Relaxed surfaces of SiO2 (R-3m)

Miller indices refer to the conventional cell with roughly a = 13.5 Å, c = 14.7 Å. A slab's termination, or an adsorbate's site, needn't be the most stable one. Unless it was free, the lattice is the bulk crystal's, which may come from another functional.

A (0001) slab (72 O and 36 Si atoms), relaxed in r2SCAN+rVV10 with the first 42 atoms held:
108
Lattice="13.61 0 0 6.805 11.7866 0 0 0 28.4826" pbc="T T F"
O 11.836 4.785 11.781
O 15.384 4.785 11.781
O 10.062 7.858 11.781
O 17.158 7.858 11.781
O 11.836 10.93 11.781
O 15.384 10.93 11.781
Si 12.06 5.169 13.332
Si 15.16 5.169 13.332
Si 10.506 7.86 13.332
Si 16.714 7.86 13.332
Si 12.056 10.545 13.332
Si 15.164 10.545 13.332
O 11.591 6.692 13.597
O 15.629 6.692 13.597
O 13.61 10.189 13.597
O 13.61 5.031 13.727
O 11.162 9.271 13.727
O 16.058 9.271 13.727
O 4.795 0 14.241
O 8.815 0 14.241
O 2.397 4.152 14.241
O 11.213 4.152 14.241
O 4.408 7.634 14.241
O 9.202 7.634 14.241
O 4.357 2.515 14.756
O 9.253 2.515 14.756
O 6.805 6.756 14.756
O 6.805 1.597 14.886
O 4.786 5.095 14.886
O 8.824 5.095 14.886
Si 5.251 1.242 15.151
Si 8.359 1.242 15.151
Si 3.701 3.927 15.151
Si 9.909 3.927 15.151
Si 5.255 6.618 15.151
Si 8.355 6.618 15.151
O 5.031 0.856 16.702
O 8.579 0.856 16.702
O 3.257 3.929 16.702
O 10.353 3.929 16.702
O 5.031 7.001 16.702
O 8.579 7.001 16.702
O 18.183 10.501 7.933
O 13.684 2.577 8.023
O 2.103 1.119 8.257
O 11.366 1.313 8.899
O 6.749 9.136 8.976
Si 12.506 2.474 9.109
Si 18.76 9.528 9.119
Si 17.689 11.605 9.1
Si 14.917 2.289 9.271
O 15.568 3.818 9.336
O 11.659 3.857 9.347
O 17.998 8.139 9.342
O 16.09 11.523 9.337
O 9.177 8.11 9.385
Si 8.237 9.365 9.384
O 11.147 11.636 9.381
Si 2.827 0.422 9.521
O 11.169 6.423 9.816
O 16.098 6.382 9.813
O 8.778 10.743 9.804
O 13.612 10.732 9.809
O 11.578 9.061 9.941
O 13.63 5.562 9.986
O 15.569 8.983 9.992
Si 12.096 5.132 10.225
Si 15.179 5.095 10.209
Si 16.669 7.813 10.241
Si 15.162 10.535 10.231
Si 12.063 10.599 10.221
O 13.555 2.143 10.322
Si 10.587 7.835 10.254
O 18.47 10.674 10.266
O 2.392 1.539 10.558
O 1.947 1.123 18.185
O 11.663 1.124 18.184
Si 3.708 3.932 18.25
O 6.806 9.538 18.184
Si 5.259 1.246 18.251
Si 8.35 1.245 18.251
Si 9.902 3.931 18.251
Si 5.253 6.608 18.251
Si 8.356 6.608 18.252
O 4.833 2.79 18.5
O 8.777 2.79 18.499
O 6.805 6.206 18.498
O 6.805 1.051 18.669
O 4.313 5.367 18.669
O 9.298 5.368 18.668
O 4.331 0.25 19.139
O 9.279 0.25 19.139
O 2.383 3.624 19.139
O 11.228 3.624 19.139
O 4.857 7.91 19.139
O 8.753 7.911 19.139
Si 2.73 0.225 19.348
Si 10.88 0.224 19.347
Si 1.56 2.251 19.347
Si 12.051 2.251 19.347
Si 5.635 9.31 19.347
Si 7.975 9.31 19.348
O 13.61 2.59 19.508
O 9.049 10.491 19.507
O 18.172 10.491 19.506
O 2.203 1.271 20.522
O 11.408 1.271 20.522
O 6.805 9.243 20.522

A (0001) slab (72 O and 36 Si atoms), relaxed in r2SCAN+rVV10:
108
Lattice="13.61 0 0 6.805 11.7866 0 0 0 28.4826" pbc="T T F"
O 9.052 10.526 7.992
O 13.59 2.564 8.1
O 11.579 1.088 8.365
O 2.297 1.326 8.986
O 6.894 9.161 9.07
Si 14.769 2.483 9.187
Si 8.498 9.539 9.177
Si 9.574 11.612 9.161
Si 12.363 2.281 9.353
O 11.696 3.802 9.381
O 15.611 3.868 9.41
O 9.26 8.146 9.359
O 11.173 11.537 9.374
O 18.099 8.098 9.488
Si 5.409 9.368 9.496
O 16.114 11.698 9.504
Si 10.839 0.427 9.639
O 11.196 6.389 9.691
O 16.045 6.453 9.729
O 13.653 10.754 9.736
O 15.684 9.095 9.796
O 18.456 10.731 9.943
O 11.703 8.986 9.954
O 13.62 5.53 10.111
Si 12.049 5.107 10.222
Si 10.624 7.796 10.196
Si 16.609 7.856 10.228
Si 12.126 10.53 10.214
Si 15.178 10.589 10.215
Si 15.181 5.166 10.253
O 8.816 10.669 10.334
O 13.725 2.169 10.409
O 11.288 1.556 10.658
O 10.207 7.746 11.749
O 11.697 4.895 11.789
O 15.558 4.937 11.811
O 16.948 7.888 11.792
O 15.32 10.752 11.808
O 11.996 10.884 11.78
Si 12.034 5.168 13.331
Si 15.167 5.194 13.35
Si 10.528 7.826 13.329
Si 12.083 10.508 13.347
Si 16.67 7.861 13.393
Si 15.155 10.506 13.394
O 13.606 5.014 13.623
O 11.589 6.676 13.727
O 15.61 6.703 13.746
O 11.157 9.255 13.691
O 13.616 10.156 13.725
O 16.082 9.278 13.85
O 4.463 7.622 14.13
O 9.157 7.651 14.145
O 8.833 0.016 14.2
O 11.585 11.757 14.223
O 11.26 4.123 14.278
O 15.955 4.152 14.292
O 4.335 2.496 14.573
O 6.801 1.618 14.697
O 9.26 2.519 14.732
O 4.808 5.07 14.676
O 8.828 5.098 14.696
O 6.811 6.76 14.799
Si 5.263 1.267 15.029
Si 3.747 3.912 15.03
Si 8.334 1.266 15.076
Si 9.889 3.948 15.094
Si 5.25 6.58 15.073
Si 8.383 6.606 15.091
O 8.421 0.89 16.643
O 5.097 1.021 16.615
O 3.469 3.886 16.631
O 4.859 6.837 16.612
O 8.721 6.879 16.634
O 10.211 4.027 16.674
O 9.129 10.218 17.765
O 6.692 9.604 18.014
O 11.602 1.105 18.089
Si 5.239 1.185 18.208
Si 8.291 1.244 18.209
Si 3.808 3.918 18.195
Si 9.793 3.978 18.226
Si 5.236 6.607 18.169
Si 8.368 6.667 18.201
O 6.797 6.243 18.312
O 1.961 1.043 18.479
O 8.714 2.788 18.469
O 4.733 2.679 18.627
O 6.764 1.02 18.687
O 4.372 5.32 18.694
O 9.221 5.384 18.732
Si 9.578 11.346 18.783
O 4.303 0.075 18.919
Si 1.399 2.406 18.927
O 2.318 3.676 18.934
O 9.245 0.237 19.049
O 4.806 7.906 19.012
O 8.721 7.972 19.042
O 11.157 3.628 19.064
Si 8.054 9.492 19.07
Si 11.919 2.235 19.245
Si 5.649 9.291 19.236
Si 10.844 0.161 19.261
O 13.524 2.613 19.353
O 18.121 10.448 19.437
O 8.838 10.686 20.058
O 6.827 9.21 20.323
O 11.365 1.248 20.431

A (0001) slab (72 O and 36 Si atoms), relaxed in r2SCAN+rVV10 with the first 36 atoms held:
108
Lattice="13.61 0 0 6.805 11.7866 0 0 0 26.9316" pbc="T T F"
Si 12.06 5.169 11.781
Si 15.16 5.169 11.781
Si 10.506 7.86 11.781
Si 16.714 7.86 11.781
Si 12.056 10.545 11.781
Si 15.164 10.545 11.781
O 11.591 6.692 12.046
O 15.629 6.692 12.046
O 13.61 10.189 12.046
O 13.61 5.031 12.176
O 11.162 9.271 12.176
O 16.058 9.271 12.176
O 4.795 0 12.69
O 8.815 0 12.69
O 2.397 4.152 12.69
O 11.213 4.152 12.69
O 4.408 7.634 12.69
O 9.202 7.634 12.69
O 4.357 2.515 13.205
O 9.253 2.515 13.205
O 6.805 6.756 13.205
O 6.805 1.597 13.335
O 4.786 5.095 13.335
O 8.824 5.095 13.335
Si 5.251 1.242 13.6
Si 8.359 1.242 13.6
Si 3.701 3.927 13.6
Si 9.909 3.927 13.6
Si 5.255 6.618 13.6
Si 8.355 6.618 13.6
O 5.031 0.856 15.151
O 8.579 0.856 15.151
O 3.257 3.929 15.151
O 10.353 3.929 15.151
O 5.031 7.001 15.151
O 8.579 7.001 15.151
O 2.184 1.261 7.492
O 11.426 1.261 7.492
O 6.805 9.265 7.492
Si 12.506 2.451 7.676
Si 14.714 2.451 7.676
Si 8.376 9.605 7.676
Si 18.844 9.605 7.676
Si 9.479 11.517 7.676
Si 17.741 11.517 7.676
O 11.708 3.858 7.797
O 15.512 3.858 7.797
O 9.195 8.21 7.797
O 18.025 8.21 7.797
O 11.097 11.505 7.797
O 16.123 11.505 7.797
O 11.106 6.412 8.206
O 16.114 6.412 8.206
O 13.61 10.749 8.206
O 13.61 5.616 8.415
O 11.669 8.979 8.415
O 15.551 8.979 8.415
Si 12.063 5.194 8.669
Si 15.157 5.194 8.669
Si 10.53 7.85 8.669
Si 16.69 7.85 8.669
Si 12.077 10.529 8.669
Si 15.143 10.529 8.669
O 13.61 2.239 8.92
O 8.744 10.667 8.92
O 18.476 10.667 8.92
O 11.829 4.827 10.215
O 15.391 4.827 10.215
O 10.095 7.831 10.215
O 17.125 7.831 10.215
O 11.876 10.916 10.215
O 15.344 10.916 10.215
Si 5.252 1.243 16.709
Si 8.358 1.243 16.709
Si 3.702 3.927 16.709
Si 9.908 3.927 16.709
Si 5.255 6.617 16.709
Si 8.355 6.617 16.709
O 4.828 2.787 16.943
O 8.782 2.787 16.943
O 6.805 6.212 16.943
O 6.805 1.058 17.099
O 4.319 5.364 17.099
O 9.291 5.364 17.099
O 4.316 0.251 17.559
O 9.294 0.251 17.559
O 2.375 3.612 17.559
O 11.235 3.612 17.559
O 4.865 7.924 17.559
O 8.745 7.924 17.559
O 13.61 2.798 18.314
O 9.228 10.388 18.314
O 17.992 10.388 18.314
O 2.063 1.191 18.568
O 11.547 1.191 18.568
O 6.805 9.405 18.568
Si 12.028 2.745 18.678
Si 15.192 2.745 18.678
Si 8.391 9.044 18.678
Si 18.829 9.044 18.678
Si 9.973 11.785 18.678
Si 17.247 11.785 18.678
O 11.744 3.302 20.148
O 15.476 3.302 20.148
O 8.732 8.519 20.148
O 18.488 8.519 20.148
O 10.598 11.752 20.148
O 16.622 11.752 20.148

A (10-11) slab (48 O and 24 Si atoms), relaxed in r2SCAN+rVV10:
72
Lattice="9.2714 0 0 -0.718 9.2436 0 0 0 32.1419" pbc="T T F"
O 0.872 7.47 6.828
O 7.873 8.359 8.125
Si 0.205 7.641 8.175
Si 7.913 0.316 8.803
O -0.175 6.331 9.111
O 6.39 0.247 9.191
O 8.662 1.645 9.183
O 0.859 8.702 9.285
O 3.905 0.593 10.02
O 0.334 3.942 10.115
Si 2.354 0.27 10.395
Si 0.181 2.393 10.439
Si -0.036 5.492 10.442
Si 5.405 0.365 10.512
O 1.608 1.695 10.634
O 7.824 5.497 11.247
O 4.866 8.231 11.321
O 5.948 1.606 11.383
O 1.109 6.092 11.421
O 8.524 2.116 11.731
O 1.622 8.695 11.795
Si 7.058 2.175 12.419
Si 1.652 7.213 12.439
O 5.612 6.032 12.522
Si 7.006 5.245 12.608
Si 4.688 7.331 12.66
O 6.678 3.682 12.803
O 3.171 6.851 12.835
O 7.084 1.286 13.752
O 0.777 7.226 13.79
O 7.857 5.749 13.885
O 5.122 8.21 13.944
O 7.741 8.362 14.271
Si 8.627 7.026 14.502
Si 6.332 9.115 14.515
O 6.806 0.145 16.074
O -0.407 6.77 16.068
Si 8.621 7.044 17.627
Si 6.326 9.133 17.639
O 7.212 7.797 17.871
O 0.559 7.949 18.198
O 7.813 1.167 18.257
O 8.587 5.63 18.39
O 4.904 8.933 18.352
O 3.228 0.065 19.307
O 8.993 3.234 19.339
Si 8.665 1.671 19.534
Si 0.993 8.828 19.482
O 0.787 0.883 19.619
Si 8.613 4.74 19.723
Si 4.029 8.946 19.702
O 4.059 7.464 20.347
O 7.147 4.8 20.411
O 5.29 0.824 20.721
O 0.451 5.31 20.759
O 0.815 7.928 20.821
O 7.846 1.419 20.895
O 4.791 5.221 21.508
Si 0.995 6.551 21.63
Si 6.435 1.423 21.7
Si 6.218 4.523 21.703
Si 4.045 6.646 21.747
O 6.065 2.973 22.026
O 2.494 6.322 22.121
O 4.822 7.458 22.857
O 6.574 0.584 23.031
O 7.009 5.271 22.959
O 0.009 6.669 22.951
Si 7.758 6.599 23.339
O 7.079 7.801 24.016
Si 5.476 8.518 23.966
O 4.809 8.689 25.314

A (11-20) slab (48 O and 24 Si atoms), relaxed in r2SCAN+rVV10:
72
Lattice="9.2714 0 0 -1.4361 12.5116 0 0 0 27.33" pbc="T T F"
O 5.571 7.769 8.228
O 3.682 6.058 8.469
O 1.141 2.216 9.119
O 8.193 8.188 9.081
O 8.486 4.211 9.244
Si 6.585 8.535 9.233
O 6.606 10.185 9.219
O 6.066 5.448 9.541
Si 4.964 6.736 9.496
O 1.31 7.066 9.486
Si 0.622 3.639 9.731
Si 2.604 6.087 9.669
O 8.994 0.093 9.976
O 1.826 4.621 10.017
Si 7.439 5.083 10.229
Si -0.087 7.506 10.154
Si 0.78 1.216 10.351
Si 6.861 11.182 10.436
O 5.922 7.842 10.54
O 3.729 6.586 10.732
O 8.419 6.23 10.804
O 5.44 11.513 11.114
O 2.035 0.762 11.221
O 0.028 2.566 11.166
O 0.247 8.516 11.38
O 7.174 4.076 11.487
O 7.879 10.602 11.541
O 4.587 0.16 11.677
O 6.904 1.488 11.81
O 1.207 10.861 12.015
Si 6.157 0.069 12.058
Si 7.834 2.762 12.067
Si -0.083 9.876 12.128
Si 1.629 12.408 12.144
O 8.26 2.885 13.591
O 4.921 12.141 13.603
O 2.925 0.369 13.682
O -0.414 9.625 13.694
Si 6.217 0.102 15.141
Si 7.93 2.634 15.157
Si 0.012 9.748 15.218
Si 1.69 12.441 15.227
O 6.639 1.65 15.27
O 0.942 11.022 15.474
O 3.26 12.35 15.608
O -0.032 1.908 15.744
O 0.672 8.434 15.798
O 7.599 3.994 15.905
O 7.818 9.944 16.119
O 5.811 11.748 16.064
O 2.406 0.997 16.17
O -0.572 6.28 16.481
O 4.117 5.924 16.553
O 1.924 4.668 16.745
Si 0.985 1.328 16.849
Si 7.066 11.294 16.933
Si 7.933 5.004 17.131
Si 0.408 7.427 17.056
O 6.02 7.889 17.268
O -1.148 12.417 17.309
Si 5.243 6.423 17.616
Si 7.225 8.871 17.554
O 1.78 7.063 17.744
O 6.536 5.444 17.799
Si 2.883 5.774 17.789
O -0.639 8.299 18.04
O 1.241 2.325 18.066
Si 1.262 3.975 18.052
O -0.346 4.322 18.203
O 6.705 10.294 18.166
O 4.164 6.452 18.815
O 2.276 4.741 19.057

A (10-14) slab (72 O and 36 Si atoms), relaxed in r2SCAN+rVV10 with the first 40 atoms held:
108
Lattice="13.61 0 0 0 16.4679 0 0 0 24.2861" pbc="T T F"
O 2.01 3.014 10.382
O 11.6 3.014 10.382
O 3.257 11.248 10.382
O 10.353 11.248 10.382
Si 5.255 8.218 11.059
Si 8.355 8.218 11.059
O 5.031 14.18 11.3
O 8.579 14.18 11.3
O 6.805 7.969 11.394
O 0 4.346 11.474
Si 1.554 3.928 11.621
Si 12.056 3.928 11.621
O 2.448 5.261 11.625
O 11.162 5.261 11.625
O 4.408 6.977 11.623
O 9.202 6.977 11.623
O 4.786 9.593 11.766
O 8.824 9.593 11.766
Si 3.701 10.787 11.863
Si 9.909 10.787 11.863
Si 3.104 6.49 12.423
Si 10.506 6.49 12.423
O 2.019 7.683 12.52
O 11.591 7.683 12.52
O 2.397 10.3 12.663
O 11.213 10.3 12.663
O 4.357 12.015 12.662
O 9.253 12.015 12.662
Si 5.251 13.349 12.665
Si 8.359 13.349 12.665
O 6.805 12.931 12.812
O 0 9.308 12.892
O 1.774 3.096 12.986
O 11.836 3.096 12.986
Si 1.55 9.058 13.228
Si 12.06 9.058 13.228
O 3.548 6.028 13.904
O 10.062 6.028 13.904
O 4.795 14.262 13.904
O 8.815 14.262 13.904
O 6.805 9.297 7.541
O 2.252 14.974 7.491
O 11.358 14.974 7.491
O 0.736 2.485 8.057
O 12.874 2.485 8.057
Si 5.241 9.219 8.081
Si 8.369 9.219 8.081
O 4.39 10.577 8.075
O 9.22 10.577 8.075
O 0 13.48 8.09
O 2.36 12.331 8.18
O 11.25 12.331 8.18
Si 1.564 13.735 8.352
Si 12.046 13.735 8.352
Si 3.688 11.786 8.934
Si 9.922 11.786 8.934
Si 2.789 15.656 8.912
Si 10.821 15.656 8.912
O 4.825 12.922 9.012
O 8.785 12.922 9.012
O 4.378 15.527 9.132
O 9.232 15.527 9.132
O 2.409 0.72 9.155
O 11.201 0.72 9.155
O 5.098 8.383 9.434
O 8.512 8.383 9.434
O 6.805 14.604 9.364
Si 1.338 1.866 9.485
Si 12.272 1.866 9.485
Si 5.268 14.314 9.719
Si 8.342 14.314 9.719
O 1.957 14.495 9.776
O 11.653 14.495 9.776
O 0 1.277 10.201
O 4.558 0.552 13.517
O 9.052 0.552 13.517
Si 5.198 15.757 14.392
O 6.805 15.809 14.439
Si 8.412 15.757 14.392
O 6.805 4.309 14.521
Si 1.568 2.934 14.586
Si 12.042 2.934 14.586
O 1.805 8.883 14.799
O 11.805 8.883 14.799
Si 4.022 1.242 14.939
Si 9.588 1.242 14.939
O 0 2.699 14.922
O 2.457 1.635 15.007
O 11.153 1.635 15.007
O 4.897 2.536 15.335
O 8.714 2.536 15.335
O 2.126 4.26 15.31
O 11.484 4.26 15.31
Si 3.154 5.521 15.394
Si 10.456 5.521 15.394
Si 5.689 3.902 15.702
Si 7.921 3.902 15.702
O 4.481 16.341 15.763
O 9.129 16.341 15.763
O 4.567 5.017 16.044
O 9.043 5.017 16.044
O 2.467 6.712 16.188
O 11.143 6.712 16.188
O 0 7.594 16.208
Si 1.559 8.086 16.218
Si 12.051 8.086 16.218
O 1.942 8.991 17.458
O 11.668 8.991 17.458
